Relaxed structures from a DFT study of Ge on W's site at the 1/2⟨111⟩ screw dislocation in W (Im-3m)

They can include metastable forms and reference structures, such as a clean host or a free molecule. Learned potentials proposed many of the starting structures, and made any amorphous part.

The defect in the dipole's cell (GeW692), relaxed in PBEsol with the first 510 atoms held:
693
Lattice="27.0911 -24.573 1.3645 27.0911 24.573 -1.3645 0 0 8.1959" pbc="T T T"
W 27.739 21.22 -1.048
W 14.846 12.286 -0.56
W 38.057 12.286 -0.622
W 18.725 10.058 -0.394
W 18.725 14.513 -0.394
W 34.188 14.516 -0.444
W 18.73 5.598 -0.292
W 22.596 7.825 -0.271
W 30.321 7.82 -0.297
W 26.46 10.053 -0.285
W 22.595 12.285 -0.315
W 30.324 12.285 -0.341
W 26.46 14.517 -0.285
W 22.596 16.746 -0.27
W 30.321 16.75 -0.297
W 26.457 5.587 -0.202
W 26.457 18.983 -0.201
W 30.312 21.222 -0.164
W 18.73 1.13 -0.056
W 9.648 3.382 -0.082
W 22.593 3.359 -0.137
W 26.447 1.117 -0.048
W 26.448 23.455 -0.047
W 9.663 7.834 0.073
W 18.719 -3.354 0.215
W 14.889 -1.138 0.218
W 13.558 5.616 0.33
W 13.552 10.061 0.293
W 4.501 -1.111 0.377
W 50.966 -1.122 0.412
W 36.767 14.515 0.355
W 14.84 -5.6 0.491
W 8.349 1.134 0.536
W 17.436 7.83 0.506
W 17.432 12.285 0.46
W 32.9 12.285 0.502
W 32.897 16.749 0.546
W 38.052 -10.062 0.614
W 4.494 3.365 0.618
W 21.306 10.056 0.584
W 29.036 10.053 0.603
W 25.172 12.285 0.616
W 21.306 14.514 0.584
W 29.035 14.518 0.603
W 13.577 1.143 0.677
W 17.444 3.369 0.681
W 21.307 5.595 0.679
W 29.031 5.586 0.688
W 25.172 7.822 0.658
W 25.172 16.748 0.659
W 21.307 18.976 0.68
W 29.031 18.985 0.689
W 10.966 -7.831 0.756
W 10.956 -3.378 0.835
W 25.167 3.355 0.781
W 25.166 21.217 0.783
W 21.302 1.125 0.865
W 8.365 5.604 0.854
W 7.092 -5.594 1.009
W 29.011 -3.359 1.044
W 17.446 -1.116 1.026
W 25.157 -1.118 0.955
W 25.147 -18.984 1.107
W 25.147 -5.588 1.108
W 21.292 -3.351 1.072
W 12.257 3.415 1.137
W 12.257 7.837 1.137
W 32.874 -18.973 1.198
W 21.283 -16.751 1.203
W 29.008 -16.746 1.177
W 25.144 -14.517 1.191
W 21.28 -12.286 1.248
W 29.009 -12.286 1.222
W 25.144 -10.054 1.192
W 21.283 -7.821 1.204
W 29.009 -7.825 1.177
W 49.684 -3.36 1.23
W 7.067 -1.116 1.246
W 32.879 -14.514 1.3
W 32.879 -10.059 1.301
W 17.422 -5.593 1.263
W 16.141 10.059 1.327
W 35.477 12.286 1.317
W 16.141 14.512 1.328
W 17.416 -10.056 1.35
W 13.556 -3.378 1.437
W 3.211 1.126 1.408
W 16.149 5.603 1.419
W 35.476 16.746 1.351
W 13.547 -12.287 1.528
W 36.758 -12.287 1.467
W 13.547 -7.831 1.515
W 20.017 7.828 1.501
W 23.884 10.054 1.53
W 31.611 10.053 1.461
W 20.015 12.285 1.454
W 27.748 12.285 1.518
W 23.884 14.516 1.531
W 31.611 14.518 1.461
W 20.017 16.743 1.502
W 10.935 1.141 1.594
W 7.069 3.37 1.591
W 23.882 5.591 1.617
W 27.747 7.82 1.56
W 27.747 16.75 1.561
W 23.882 18.98 1.618
W 31.605 18.983 1.552
W 40.643 -10.062 1.658
W 16.163 1.133 1.737
W 20.019 3.365 1.655
W 27.739 3.351 1.683
W 27.739 21.22 1.684
W 9.673 -5.6 1.781
W 23.876 1.121 1.778
W 27.728 -23.452 1.859
W 20.012 -1.111 1.896
W 27.729 -1.121 1.861
W 10.956 5.617 1.943
W 23.865 -21.221 1.955
W 27.721 -18.98 2.021
W 27.722 -5.591 2.021
W 23.865 -3.352 1.955
W 23.857 -16.751 2.078
W 31.587 -16.744 2.137
W 27.72 -14.516 2.108
W 23.856 -12.286 2.12
W 27.72 -10.055 2.108
W 23.857 -7.821 2.079
W 31.587 -7.828 2.138
W 19.999 -5.588 2.088
W 5.793 -3.355 2.058
W 16.145 -3.365 2.138
W 9.624 -1.138 2.056
W 38.057 12.286 2.11
W 19.993 -14.518 2.177
W 31.589 -12.286 2.185
W 19.993 -10.054 2.177
W 1.929 -1.114 2.218
W 14.85 7.834 2.201
W 14.846 12.286 2.172
W 35.463 -14.513 2.311
W 16.127 -12.286 2.321
W 35.463 -10.06 2.311
W 16.128 -7.826 2.288
W 5.783 1.13 2.329
W 52.247 1.117 2.321
W 18.725 10.058 2.338
W 18.725 14.513 2.338
W 34.188 14.516 2.288
W 14.865 3.382 2.354
W 18.73 5.598 2.44
W 30.321 7.82 2.435
W 26.46 10.053 2.447
W 22.595 12.285 2.417
W 30.324 12.285 2.391
W 26.46 14.517 2.447
W 30.321 16.75 2.435
W 39.348 -12.287 2.501
W 12.256 -10.059 2.502
W 12.257 -5.603 2.502
W 12.258 -1.144 2.499
W 26.457 5.587 2.53
W 22.596 7.825 2.461
W 22.596 16.746 2.462
W 26.457 18.983 2.531
W 9.648 3.382 2.65
W 22.593 3.359 2.595
W 30.312 21.222 2.568
W 18.73 1.13 2.676
W 26.447 1.117 2.684
W 26.448 23.455 2.685
W 22.584 -1.114 2.787
W 9.663 7.834 2.805
W 26.437 -21.217 2.856
W 8.368 -3.366 2.867
W 18.719 -3.354 2.947
W 26.438 -3.355 2.857
W 22.573 -18.986 2.95
W 30.297 -18.976 2.959
W 26.432 -16.749 2.979
W 22.568 -14.518 3.035
W 26.432 -12.285 3.023
W 22.568 -10.053 3.035
W 26.432 -7.823 2.98
W 22.573 -5.587 2.95
W 30.297 -5.596 2.959
W 14.889 -1.138 2.95
W 13.552 10.061 3.025
W 34.168 -16.743 3.132
W 30.298 -14.515 3.054
W 18.704 -12.286 3.137
W 30.298 -10.057 3.055
W 18.707 -7.823 3.093
W 4.501 -1.111 3.109
W 50.966 -1.122 3.144
W 13.558 5.616 3.062
W 36.767 14.515 3.087
W 34.172 -12.286 3.178
W 14.84 -5.6 3.223
W 17.436 7.83 3.238
W 17.432 12.285 3.192
W 32.9 12.285 3.234
W 38.052 -14.512 3.345
W 14.837 -10.058 3.283
W 38.052 -10.062 3.346
W 8.349 1.134 3.268
W 21.306 10.056 3.316
W 29.036 10.053 3.335
W 25.172 12.285 3.348
W 21.306 14.514 3.316
W 29.035 14.518 3.335
W 32.897 16.749 3.278
W 13.577 1.143 3.409
W 4.494 3.365 3.35
W 17.444 3.369 3.413
W 21.307 5.595 3.411
W 29.031 5.586 3.42
W 25.172 7.822 3.39
W 25.172 16.748 3.391
W 21.307 18.976 3.412
W 29.031 18.985 3.421
W 10.966 -7.831 3.488
W 25.167 3.355 3.513
W 25.166 21.217 3.515
W 10.956 -3.378 3.567
W 21.302 1.125 3.597
W 8.365 5.604 3.586
W 7.092 -5.594 3.741
W 25.157 -1.118 3.687
W 29.011 -21.213 3.774
W 25.147 -18.984 3.839
W 25.147 -5.588 3.84
W 21.292 -3.351 3.804
W 29.011 -3.359 3.776
W 17.446 -1.116 3.758
W 32.874 -18.973 3.93
W 21.283 -16.751 3.935
W 29.008 -16.746 3.909
W 25.144 -14.517 3.923
W 25.144 -10.054 3.924
W 21.283 -7.821 3.936
W 29.009 -7.825 3.909
W 12.257 3.415 3.869
W 12.257 7.837 3.869
W 32.879 -14.514 4.032
W 21.28 -12.286 3.98
W 29.009 -12.286 3.954
W 32.879 -10.059 4.033
W 17.422 -5.593 3.995
W 49.684 -3.36 3.962
W 7.067 -1.116 3.978
W 35.477 12.286 4.049
W 17.416 -10.056 4.082
W 3.211 1.126 4.14
W 16.141 10.059 4.059
W 16.141 14.512 4.06
W 35.476 16.746 4.083
W 36.758 -12.287 4.199
W 13.547 -7.831 4.247
W 13.556 -3.378 4.169
W 16.149 5.603 4.151
W 20.017 7.828 4.233
W 31.611 10.053 4.193
W 20.015 12.285 4.186
W 31.611 14.518 4.193
W 20.017 16.743 4.234
W 13.547 -12.287 4.26
W 10.935 1.141 4.326
W 7.069 3.37 4.323
W 23.882 5.591 4.349
W 27.747 7.82 4.292
W 23.884 10.054 4.262
W 27.748 12.285 4.25
W 23.884 14.516 4.263
W 27.747 16.75 4.293
W 31.605 18.983 4.283
W 40.643 -10.062 4.39
W 20.019 3.365 4.387
W 27.739 3.351 4.415
W 23.882 18.98 4.35
W 27.739 21.22 4.416
W 9.673 -5.6 4.513
W 16.163 1.133 4.469
W 23.876 1.121 4.51
W 27.728 -23.452 4.591
W 20.012 -1.111 4.628
W 27.729 -1.121 4.593
W 23.865 -21.221 4.687
W 23.865 -3.352 4.687
W 10.956 5.617 4.675
W 27.721 -18.98 4.753
W 23.857 -16.751 4.81
W 27.72 -14.516 4.84
W 27.72 -10.055 4.84
W 23.857 -7.821 4.811
W 19.999 -5.588 4.82
W 27.722 -5.591 4.753
W 5.793 -3.355 4.79
W 9.624 -1.138 4.788
W 38.057 12.286 4.842
W 31.587 -16.744 4.869
W 19.993 -14.518 4.909
W 23.856 -12.286 4.852
W 31.589 -12.286 4.917
W 19.993 -10.054 4.909
W 31.587 -7.828 4.87
W 16.145 -3.365 4.87
W 14.85 7.834 4.933
W 14.846 12.286 4.904
W 35.463 -14.513 5.043
W 35.463 -10.06 5.043
W 16.128 -7.827 5.02
W 1.929 -1.114 4.95
W 34.188 14.516 5.02
W 16.127 -12.286 5.053
W 5.783 1.13 5.061
W 52.247 1.117 5.053
W 14.865 3.382 5.086
W 18.725 10.058 5.07
W 22.595 12.285 5.149
W 30.324 12.285 5.123
W 18.725 14.513 5.07
W 39.348 -12.287 5.233
W 12.256 -10.059 5.234
W 12.257 -5.603 5.234
W 12.258 -1.144 5.231
W 18.73 5.598 5.172
W 22.596 7.825 5.193
W 30.321 7.82 5.167
W 26.46 10.053 5.179
W 26.46 14.517 5.179
W 22.596 16.746 5.194
W 30.321 16.75 5.167
W 22.593 3.359 5.327
W 26.457 5.587 5.262
W 26.457 18.983 5.263
W 30.312 21.222 5.3
W 18.73 1.13 5.408
W 26.447 1.117 5.416
W 9.648 3.382 5.382
W 26.448 23.455 5.417
W 22.584 -1.114 5.519
W 9.663 7.834 5.537
W 26.437 -21.217 5.588
W 8.368 -3.366 5.599
W 26.438 -3.355 5.589
W 22.573 -18.986 5.682
W 30.297 -18.976 5.691
W 26.432 -16.749 5.711
W 26.432 -7.823 5.712
W 22.573 -5.587 5.682
W 30.297 -5.596 5.691
W 18.719 -3.354 5.679
W 14.889 -1.138 5.682
W 22.568 -14.518 5.767
W 30.298 -14.515 5.786
W 26.432 -12.285 5.755
W 22.568 -10.053 5.767
W 30.298 -10.057 5.786
W 18.707 -7.823 5.825
W 4.501 -1.111 5.841
W 13.558 5.616 5.794
W 13.552 10.061 5.757
W 36.767 14.515 5.819
W 34.168 -16.743 5.864
W 18.704 -12.286 5.869
W 34.172 -12.286 5.91
W 50.966 -1.122 5.876
W 17.432 12.285 5.924
W 14.837 -10.058 6.015
W 14.84 -5.6 5.955
W 8.349 1.134 6
W 17.436 7.83 5.97
W 21.306 10.056 6.048
W 32.9 12.285 5.966
W 21.306 14.514 6.048
W 32.897 16.749 6.01
W 38.052 -14.512 6.077
W 38.052 -10.062 6.078
W 13.577 1.143 6.141
W 4.494 3.365 6.082
W 17.444 3.369 6.145
W 21.307 5.595 6.143
W 25.172 7.822 6.122
W 29.036 10.053 6.067
W 25.172 12.285 6.08
W 29.035 14.518 6.067
W 25.172 16.748 6.123
W 21.307 18.976 6.144
W 10.966 -7.831 6.22
W 25.167 3.355 6.245
W 29.031 5.586 6.152
W 29.031 18.985 6.153
W 25.166 21.217 6.247
W 10.956 -3.378 6.299
W 21.302 1.125 6.329
W 8.365 5.604 6.318
W 25.157 -1.118 6.419
W 29.011 -21.213 6.506
W 7.092 -5.594 6.473
W 21.292 -3.351 6.536
W 29.011 -3.359 6.508
W 17.446 -1.116 6.49
W 25.147 -18.984 6.571
W 29.008 -16.746 6.641
W 29.009 -7.825 6.641
W 25.147 -5.588 6.572
W 12.257 3.415 6.601
W 12.257 7.837 6.601
W 32.874 -18.973 6.662
W 21.283 -16.751 6.667
W 25.144 -14.517 6.655
W 21.28 -12.286 6.712
W 29.009 -12.286 6.686
W 25.144 -10.054 6.655
W 21.283 -7.821 6.668
W 17.422 -5.593 6.727
W 49.684 -3.36 6.693
W 7.067 -1.116 6.71
W 32.879 -14.514 6.764
W 17.416 -10.056 6.814
W 32.879 -10.059 6.765
W 16.141 10.059 6.791
W 35.477 12.286 6.781
W 16.141 14.512 6.792
W 35.476 16.746 6.815
W 36.758 -12.287 6.931
W 13.556 -3.378 6.901
W 3.211 1.126 6.872
W 16.149 5.603 6.883
W 31.611 10.053 6.925
W 20.015 12.285 6.918
W 31.611 14.518 6.926
W 13.547 -12.287 6.992
W 13.547 -7.831 6.979
W 20.017 7.828 6.965
W 27.747 7.82 7.024
W 23.884 10.054 6.994
W 27.748 12.285 6.982
W 23.884 14.516 6.995
W 20.017 16.743 6.966
W 27.747 16.75 7.025
W 31.605 18.983 7.016
W 40.643 -10.062 7.122
W 10.935 1.141 7.058
W 7.069 3.37 7.055
W 20.019 3.365 7.119
W 27.739 3.351 7.147
W 23.882 5.591 7.081
W 23.882 18.98 7.082
W 9.673 -5.6 7.245
W 16.163 1.133 7.201
W 23.876 1.121 7.242
W 27.728 -23.452 7.323
W 27.729 -1.121 7.325
W 23.865 -21.221 7.419
W 23.865 -3.352 7.419
W 20.012 -1.111 7.36
W 10.956 5.617 7.407
W 27.721 -18.98 7.485
W 23.857 -16.751 7.542
W 23.857 -7.821 7.543
W 27.722 -5.591 7.485
W 5.793 -3.355 7.522
W 9.624 -1.138 7.52
W 31.587 -16.744 7.601
W 19.993 -14.518 7.641
W 27.72 -14.516 7.572
W 23.856 -12.286 7.584
W 31.589 -12.286 7.649
W 19.993 -10.054 7.641
W 27.72 -10.055 7.572
W 31.587 -7.828 7.602
W 19.999 -5.588 7.552
W 16.145 -3.365 7.602
W 1.929 -1.114 7.682
W 14.85 7.834 7.665
W 35.463 -14.513 7.775
W 16.127 -12.286 7.785
W 35.463 -10.06 7.775
W 16.128 -7.827 7.752
W 5.783 1.13 7.793
W 52.247 1.117 7.785
W 14.865 3.382 7.819
W 39.348 -12.287 7.966
W 12.256 -10.059 7.966
W 12.257 -5.603 7.966
W 12.258 -1.144 7.963
W 26.437 -21.217 8.32
W 8.368 -3.366 8.331
W 26.438 -3.355 8.321
W 22.584 -1.114 8.251
W 22.573 -18.986 8.414
W 30.297 -18.976 8.423
W 26.432 -16.749 8.443
W 26.432 -7.823 8.444
W 22.573 -5.587 8.414
W 30.297 -5.596 8.423
W 22.568 -14.518 8.499
W 30.298 -14.515 8.518
W 26.432 -12.285 8.487
W 22.568 -10.053 8.499
W 30.298 -10.057 8.519
W 34.168 -16.743 8.596
W 18.704 -12.286 8.601
W 34.172 -12.286 8.642
W 18.707 -7.823 8.557
W 14.837 -10.058 8.748
W 38.052 -14.512 8.809
W 29.011 -21.213 9.238
W 34.189 10.054 -0.44
W 30.312 3.35 -0.157
W 44.514 5.59 -0.116
W 40.661 3.357 0.048
W 40.637 7.824 0.149
W 34.162 -3.369 0.242
W 47.11 -3.366 0.282
W 38.06 -1.101 0.279
W 43.256 -1.135 0.336
W 36.767 5.589 0.431
W 36.768 10.055 0.359
W 47.104 1.109 0.518
W 38.047 -5.609 0.581
W 32.898 7.821 0.552
W 32.882 3.35 0.71
W 43.249 3.361 0.737
W 47.09 5.588 0.716
W 41.939 -7.832 0.832
W 36.733 1.135 0.774
W 29.019 1.113 0.858
W 43.217 7.822 0.915
W 41.951 -3.369 0.981
W 32.877 -1.132 0.983
W 45.82 -5.6 1.068
W 39.347 5.598 1.139
W 39.348 10.056 1.138
W 32.876 -5.598 1.205
Ge 39.342 1.198 1.16
W 17.415 -14.517 1.349
W 36.745 -3.367 1.293
W 45.819 -1.132 1.29
W 36.756 -7.832 1.441
W 49.676 1.113 1.416
W 35.478 7.822 1.36
W 41.962 1.132 1.492
W 35.446 3.362 1.536
W 45.813 3.35 1.564
W 31.605 5.587 1.559
W 40.648 -5.61 1.692
W 31.591 1.11 1.756
W 41.927 5.589 1.846
W 44.525 -7.83 1.868
W 35.44 -1.134 1.938
W 41.928 10.055 1.917
W 31.585 -3.365 1.992
W 44.533 -3.369 2.032
W 40.637 -1.1 1.996
W 38.059 7.824 2.127
W 35.458 -5.599 2.229
W 48.394 -1.128 2.224
W 38.031 3.357 2.232
W 34.189 10.055 2.291
W 44.528 1.112 2.359
W 48.383 3.35 2.431
W 34.181 5.59 2.392
W 39.348 -7.835 2.502
W 39.35 -3.402 2.505
W 34.146 1.112 2.644
W 30.311 3.35 2.575
W 44.512 5.591 2.615
W 43.237 -5.601 2.776
W 30.302 -1.127 2.782
W 40.634 3.355 2.782
W 40.638 7.825 2.88
W 34.162 -3.369 2.971
W 47.109 -3.366 3.014
W 38.009 -1.154 3.024
W 18.706 -16.752 3.088
W 34.17 -7.829 3.137
W 43.243 -1.133 3.062
W 36.767 10.056 3.09
W 47.104 1.109 3.248
W 36.759 5.597 3.165
W 38.047 -5.609 3.31
W 32.898 7.822 3.284
W 32.88 3.352 3.444
W 47.09 5.588 3.447
W 36.675 1.118 3.51
W 43.239 3.361 3.474
W 41.94 -7.833 3.564
W 29.019 1.113 3.589
W 43.217 7.822 3.648
W 41.95 -3.371 3.7
W 32.871 -1.132 3.715
W 45.82 -5.601 3.8
W 32.875 -5.599 3.937
W 39.294 1.146 3.939
W 39.343 5.594 3.87
W 39.348 10.055 3.87
W 36.743 -3.374 4.03
W 45.821 -1.132 4.018
W 17.415 -14.518 4.08
W 49.675 1.113 4.148
W 35.477 7.824 4.092
W 36.756 -7.832 4.173
W 41.975 1.125 4.241
W 35.451 3.361 4.266
W 45.809 3.35 4.294
W 31.605 5.587 4.292
W 40.648 -5.612 4.425
W 31.591 1.109 4.491
W 44.526 -7.831 4.6
W 41.926 5.587 4.571
W 41.927 10.056 4.648
W 31.587 -3.365 4.725
W 35.43 -1.143 4.679
W 40.664 -1.148 4.718
W 44.532 -3.371 4.762
W 38.058 7.824 4.859
W 35.458 -5.601 4.961
W 48.394 -1.128 4.956
W 38.037 3.377 4.957
W 34.189 10.054 5.024
W 44.54 1.109 5.088
W 34.183 5.591 5.125
W 39.347 -7.836 5.234
W 39.348 -3.414 5.234
W 48.383 3.35 5.163
W 30.312 3.35 5.307
W 44.512 5.591 5.346
W 34.157 1.109 5.381
W 43.237 -5.602 5.508
W 30.301 -1.127 5.514
W 40.658 3.376 5.519
W 40.638 7.823 5.613
W 34.164 -3.37 5.708
W 47.109 -3.365 5.745
W 18.707 -16.75 5.819
W 38.034 -1.154 5.752
W 43.267 -1.145 5.79
W 36.768 10.056 5.823
W 34.169 -7.83 5.869
W 36.768 5.587 5.901
W 38.047 -5.612 6.044
W 47.105 1.109 5.979
W 32.898 7.822 6.016
W 36.724 1.125 6.225
W 32.886 3.35 6.176
W 43.244 3.361 6.203
W 47.091 5.589 6.179
W 41.94 -7.833 6.296
W 29.02 1.113 6.322
W 41.953 -3.376 6.439
W 43.218 7.824 6.379
W 45.82 -5.6 6.532
W 32.875 -1.131 6.451
W 39.39 1.143 6.578
W 39.352 5.596 6.603
W 39.348 10.055 6.602
W 32.876 -5.599 6.669
W 17.415 -14.518 6.812
W 36.745 -3.372 6.77
W 45.824 -1.133 6.754
W 35.478 7.822 6.823
W 36.755 -7.833 6.905
W 49.676 1.113 6.88
W 42.02 1.116 6.954
W 35.456 3.361 6.996
W 45.816 3.352 7.027
W 31.606 5.586 7.024
W 40.648 -5.609 7.159
W 31.591 1.109 7.222
W 44.526 -7.83 7.332
W 41.935 5.597 7.308
W 40.689 -1.157 7.444
W 35.453 -1.132 7.407
W 41.928 10.056 7.381
W 31.587 -3.365 7.456
W 44.534 -3.37 7.499
W 38.058 7.825 7.592
W 35.459 -5.6 7.693
W 48.393 -1.128 7.688
W 38.059 3.359 7.693
W 44.549 1.111 7.825
W 48.384 3.35 7.895
W 34.183 5.59 7.856
W 39.347 -7.835 7.966
W 39.345 -3.403 7.963
W 34.166 1.112 8.11
W 43.237 -5.601 8.241
W 30.302 -1.127 8.246
W 18.706 -16.751 8.552
W 34.17 -7.829 8.601
